Relaxed crystal structures

Cs3SrCa2Bi3 (Pmmn), relaxed in r2SCAN+rVV10:
{"group": "Pmmn", "origin": 2, "cell": {"a": 16.714, "b": 5.565, "c": 8.902}, "sites": [["Sr", "2b", 0.75, 0.25, 0.0033], ["Ca", "4f", 0.4175, 0.25, -0.0009], ["Bi", "2a", 0.25, 0.25, 0.195], ["Bi", "4f", 0.5785, 0.25, 0.1935], ["Cs", "2a", 0.25, 0.25, 0.6316], ["Cs", "4f", 0.5832, 0.25, 0.6348]]}
